Relaxed structures: Im-3m Na(100) on P63mc KSnAs(10-10)

3 cells of Na(100) on 1 of KSnAs(10-10), with [001] along [1-210]; the film is strained by +1.1% and −1.5% in the plane and +0.5% along its normal. The learned potential PET-MAD placed the film on the substrate, for up to three pairs of terminations. DFT then relaxed up to 6 Å on each side of the interface, with the rest of the substrate held and the rest of the film rigid, and the same atoms of each slab alone.

The interface (14 As, 14 K, 18 Na and 14 Sn atoms), relaxed in r2SCAN+rVV10:
60
Lattice="4.1196 0 0 0 12.6898 0 0 0 50.4" pbc="T T F"
K 4.107 0.614 7.34
Sn 2.026 10.263 7.298
As 4.087 8.611 7.642
K 2.038 6.089 8.476
As 2.05 2.591 8.713
Sn 4.11 3.635 10.042
Sn 0.011 9.981 10.035
K 2.061 0.163 11.016
As 2.068 8.62 11.212
As 0 2.267 12.398
K 0 6.35 12.398
Sn 2.06 3.588 13.587
Sn 2.06 9.933 13.587
K 0 0.005 14.776
As 0 8.612 14.776
As 2.06 2.267 15.965
K 2.06 6.35 15.965
Sn 0 3.588 17.154
Sn 0 9.933 17.154
K 2.06 0.005 18.344
As 2.06 8.612 18.344
As 0 2.267 19.533
K 0 6.35 19.533
Sn 2.06 3.588 20.722
Sn 2.06 9.933 20.722
K 0 0.005 21.911
As 0 8.612 21.911
As 2.06 2.267 23.101
K 2.06 6.35 23.101
Sn 0 3.588 24.29
Sn 0 9.933 24.29
K 2.06 0.005 25.479
As 2.06 8.612 25.479
As 0.002 2.241 26.66
K 0 6.488 26.698
Sn 2.062 3.637 27.71
Sn 2.06 9.932 27.873
K 0.003 12.642 29.092
As 0 8.758 29.242
K 2.059 6.23 30.045
As 2.063 2.381 30.123
Na 2.059 9.673 31.29
Sn 0.003 3.314 31.613
Na 2.06 0.893 32.621
Na 2.06 4.983 33.311
Na 4.118 7.674 34.315
Na 4.118 11.23 34.471
Na 4.118 2.68 34.918
Na 2.061 5.222 36.808
Na 2.057 0.597 36.862
Na 2.058 9.304 36.858
Na 4.119 2.932 38.932
Na 4.119 7.162 38.932
Na 4.119 11.392 38.932
Na 2.057 0.819 41.003
Na 2.057 5.049 41.003
Na 2.057 9.279 41.003
Na 4.119 2.937 43.167
Na 4.119 7.166 43.167
Na 4.119 11.396 43.167

The slab of P63mc KSnAs(10-10) alone (14 As, 14 K and 14 Sn atoms), relaxed in r2SCAN+rVV10:
42
Lattice="4.1196 0 0 0 12.6898 0 0 0 38.4" pbc="T T F"
K 4.107 0.614 7.618
Sn 2.026 10.263 7.577
As 4.087 8.611 7.921
K 2.038 6.089 8.755
As 2.05 2.591 8.991
Sn 4.11 3.635 10.321
Sn 0.011 9.981 10.314
K 2.061 0.163 11.294
As 2.068 8.62 11.491
As 0 2.267 12.676
K 0 6.35 12.676
Sn 2.06 3.588 13.866
Sn 2.06 9.933 13.866
K 0 0.005 15.055
As 0 8.612 15.055
As 2.06 2.267 16.244
K 2.06 6.35 16.244
Sn 0 3.588 17.433
Sn 0 9.933 17.433
K 2.06 0.005 18.622
As 2.06 8.612 18.622
As 0 2.267 19.812
K 0 6.35 19.812
Sn 2.06 3.588 21.001
Sn 2.06 9.933 21.001
K 0 0.005 22.19
As 0 8.612 22.19
As 2.06 2.267 23.379
K 2.06 6.35 23.379
Sn 0 3.588 24.569
Sn 0 9.933 24.569
K 2.06 0.005 25.758
As 2.06 8.612 25.758
As 0.002 2.259 26.963
K 0.001 6.536 27.166
Sn 2.063 3.652 28.09
Sn 2.064 9.981 28.114
As 0.004 8.994 29.481
K 0.007 12.511 29.616
As 2.068 2.282 30.516
K 2.064 6.994 30.837
Sn 0.008 3.947 30.877

The strained slab of Im-3m Na(100) alone (18 Na atoms), relaxed in r2SCAN+rVV10:
18
Lattice="4.1196 0 0 0 12.6898 0 0 0 24" pbc="T T F"
Na 2.059 0.809 6.639
Na 2.059 5.048 6.626
Na 2.05 9.276 6.635
Na 4.118 2.936 8.862
Na 4.113 7.156 8.867
Na 4.115 11.387 8.874
Na 2.057 0.819 10.993
Na 2.057 5.045 10.999
Na 2.055 9.272 10.998
Na 4.119 2.931 13.046
Na 4.119 7.161 13.046
Na 4.119 11.39 13.046
Na 2.057 0.817 15.118
Na 2.057 5.047 15.118
Na 2.057 9.277 15.118
Na 0 2.935 17.282
Na 0 7.165 17.282
Na 0 11.395 17.282
